Relaxed point defects in GeO2 (P2/m)

Each is one defect in a periodic cell, named by the atoms that it adds and removes. Nearby atoms may have rearranged, and its site needn't be the most stable one. Unless it was free, the lattice is the bulk crystal's, which may come from another functional.

One interstitial Ag atom (AgGe75O150), relaxed in r2SCAN with the lattice free:
226
Lattice="0 -8.5745 0 -15.9786 -17.1489 0.0092 0.0372 -17.149 -16.0165" pbc="T T T"
O -9.536 -35.726 -15.997
O -9.536 -32.869 -15.997
O -9.526 -30.01 -15.996
O -14.033 -40.036 -15.673
O -14.033 -37.133 -15.673
O -13.965 -34.297 -15.663
Ge -12.982 -38.585 -15.466
Ge -12.881 -35.762 -15.446
Ge -12.881 -32.833 -15.446
O -11.646 -37.17 -15.18
O -11.652 -34.297 -15.182
O -11.646 -31.425 -15.18
Ge -9.831 -34.297 -14.809
Ge -9.833 -31.437 -14.81
Ge -9.833 -28.584 -14.81
O -3.474 -27.151 -14.706
O -3.474 -24.295 -14.706
O -3.463 -21.436 -14.703
O -7.943 -31.44 -14.396
O -7.943 -28.58 -14.396
O -7.943 -25.723 -14.397
Ge -6.766 -30.01 -14.184
Ge -6.766 -27.153 -14.183
Ge -6.766 -24.293 -14.183
O -5.574 -28.582 -13.902
O -5.577 -25.723 -13.9
O -5.574 -22.864 -13.902
O -10.035 -32.869 -13.594
O -10.026 -30.01 -13.591
O -10.035 -27.151 -13.594
Ge -3.724 -25.723 -13.559
Ge -3.716 -22.864 -13.561
Ge -3.716 -20.008 -13.561
O -13.236 -35.725 -13.516
O -13.236 -32.87 -13.516
O -13.246 -30.01 -13.517
O -1.745 -22.863 -13.254
O -1.745 -20.008 -13.254
O -1.745 -17.149 -13.263
O -15.401 -37.157 -12.808
O -15.398 -34.297 -12.815
O -15.401 -31.438 -12.808
Ge -0.637 -21.436 -12.779
Ge -0.637 -18.582 -12.776
Ge -0.637 -15.715 -12.776
Ge -13.451 -34.297 -12.37
Ge -13.459 -31.438 -12.375
Ge -13.459 -28.582 -12.375
O -7.113 -27.152 -12.273
O -7.113 -24.294 -12.273
O -3.861 -24.294 -12.326
O -7.113 -21.436 -12.273
O -3.863 -21.436 -12.324
O -3.861 -18.578 -12.326
O -11.613 -31.439 -11.937
O -11.613 -28.581 -11.937
O -11.611 -25.723 -11.934
Ge -10.41 -30.01 -11.736
Ge -10.408 -27.153 -11.735
Ge -10.408 -24.293 -11.735
O -9.233 -28.581 -11.461
O -9.233 -25.723 -11.462
O -9.233 -22.865 -11.461
O -13.792 -32.868 -11.173
O -13.791 -30.01 -11.172
O -13.792 -27.152 -11.173
Ge -7.356 -25.723 -11.092
Ge -7.356 -22.865 -11.093
Ge -7.356 -20.007 -11.093
O -0.993 -21.436 -10.998
O -0.993 -18.577 -10.999
O -0.993 -15.72 -10.999
O -5.462 -25.723 -10.701
O -5.462 -22.865 -10.7
O -5.462 -20.006 -10.7
Ge -4.286 -24.294 -10.456
Ge -4.287 -21.436 -10.457
Ge -4.286 -18.578 -10.456
O -3.08 -20.006 -10.199
O -3.08 -17.149 -10.199
O -3.08 -14.291 -10.199
O -7.586 -27.152 -9.893
O -7.586 -24.294 -9.893
O -7.586 -21.436 -9.893
O -10.807 -30.01 -9.837
O -10.807 -27.152 -9.837
O -10.807 -24.294 -9.837
Ge -1.235 -20.007 -9.773
Ge -1.235 -17.149 -9.772
Ge -1.235 -14.29 -9.773
O -15.327 -34.297 -9.5
O -15.327 -31.44 -9.5
O -15.327 -28.581 -9.5
Ge -14.112 -32.868 -9.31
Ge -14.111 -30.01 -9.31
Ge -14.112 -27.152 -9.31
O -12.938 -25.723 -9.05
O -12.938 -31.44 -9.049
O -12.938 -28.581 -9.049
Ge -11.037 -28.581 -8.654
Ge -11.037 -25.723 -8.654
Ge -11.037 -22.865 -8.654
O -4.65 -21.436 -8.571
O -4.65 -18.577 -8.571
O -1.448 -18.578 -8.616
O -4.65 -15.72 -8.571
O -1.448 -15.719 -8.616
O -1.448 -12.861 -8.615
O -9.167 -25.723 -8.261
O -9.167 -22.865 -8.26
O -9.167 -20.007 -8.26
Ge -7.976 -24.294 -8.017
Ge -7.976 -21.436 -8.017
Ge -7.976 -18.578 -8.017
O -6.786 -22.865 -7.773
O -6.786 -20.007 -7.773
O -6.786 -17.149 -7.773
O -11.302 -27.152 -7.462
O -11.302 -24.294 -7.462
O -11.302 -21.436 -7.462
O -14.504 -30.01 -7.418
O -14.504 -27.152 -7.417
O -14.504 -24.294 -7.417
Ge -4.915 -20.007 -7.379
Ge -4.915 -17.149 -7.379
Ge -4.915 -14.29 -7.379
O -3.015 -17.149 -6.983
O -3.015 -14.291 -6.984
O -3.015 -11.432 -6.984
Ge -1.841 -15.719 -6.723
Ge -1.841 -12.861 -6.723
Ge -1.841 -10.003 -6.723
O -0.625 -14.291 -6.533
O -0.625 -11.432 -6.533
O -0.625 -8.574 -6.533
Ge -14.717 -28.582 -6.26
Ge -14.717 -25.723 -6.261
Ge -14.717 -22.864 -6.26
O -5.145 -18.578 -6.196
O -5.145 -15.719 -6.196
O -5.145 -12.861 -6.196
O -8.366 -21.436 -6.14
O -8.366 -18.578 -6.14
O -8.366 -15.72 -6.14
O -12.873 -28.581 -5.834
O -12.873 -25.723 -5.834
O -12.873 -22.865 -5.834
Ge -11.666 -24.294 -5.577
Ge -11.666 -21.436 -5.576
Ge -11.666 -18.578 -5.577
O -10.49 -22.865 -5.333
O -10.49 -20.006 -5.333
O -10.491 -17.149 -5.332
O -14.96 -30.01 -5.035
O -14.96 -27.151 -5.034
O -14.96 -24.295 -5.034
Ge -8.596 -22.865 -4.94
Ge -8.596 -20.007 -4.94
Ge -8.596 -17.149 -4.941
O -2.16 -15.719 -4.86
O -2.162 -12.861 -4.861
O -2.16 -10.003 -4.86
O -6.719 -20.007 -4.572
O -6.72 -17.149 -4.571
O -6.719 -14.29 -4.572
Ge -5.544 -18.578 -4.298
Ge -5.544 -15.719 -4.298
Ge -5.543 -12.861 -4.297
O -4.342 -17.149 -4.099
O -4.339 -14.29 -4.096
O -4.339 -11.432 -4.096
O -8.84 -21.436 -3.76
O -8.84 -18.578 -3.76
O -8.84 -15.719 -3.76
O -12.091 -24.294 -3.707
O -12.089 -21.436 -3.709
O -12.091 -18.578 -3.707
Ge -2.494 -14.29 -3.658
Ge -2.494 -11.433 -3.658
Ge -2.502 -8.574 -3.663
Ge -15.315 -27.156 -3.257
Ge -15.315 -24.29 -3.257
Ge -15.316 -21.436 -3.255
O -0.551 -11.434 -3.225
O -0.554 -8.574 -3.218
O -0.551 -5.714 -3.225
O -14.208 -25.723 -2.771
O -14.207 -22.863 -2.779
O -14.207 -20.008 -2.779
Ge -12.236 -22.864 -2.472
Ge -12.236 -20.008 -2.472
Ge -12.228 -17.149 -2.474
O -2.706 -12.861 -2.516
O -2.716 -10.001 -2.517
O -2.716 -7.147 -2.517
O -5.917 -15.72 -2.439
O -5.926 -12.861 -2.442
O -5.917 -10.002 -2.439
O -10.379 -20.007 -2.131
O -10.375 -17.149 -2.133
O -10.379 -14.29 -2.131
Ge -9.186 -18.578 -1.85
Ge -9.186 -15.719 -1.85
Ge -9.187 -12.861 -1.849
O -8.01 -17.149 -1.636
O -8.01 -14.291 -1.637
O -8.01 -11.431 -1.637
O -12.489 -21.436 -1.33
O -12.478 -18.576 -1.327
O -12.478 -15.721 -1.327
Ge -6.119 -14.288 -1.224
Ge -6.119 -11.435 -1.224
Ge -6.121 -8.574 -1.224
O -4.307 -11.447 -0.853
O -4.3 -8.574 -0.851
O -4.307 -5.701 -0.853
Ge -3.072 -10.039 -0.587
Ge -3.072 -7.109 -0.587
Ge -2.97 -4.287 -0.567
O -1.987 -8.574 -0.37
O -1.919 -5.738 -0.36
O -1.919 -2.835 -0.36
O -6.427 -12.861 -0.037
O -6.417 -10.003 -0.036
Ag -0.006 -8.574 -0.013
O -6.417 -7.146 -0.036
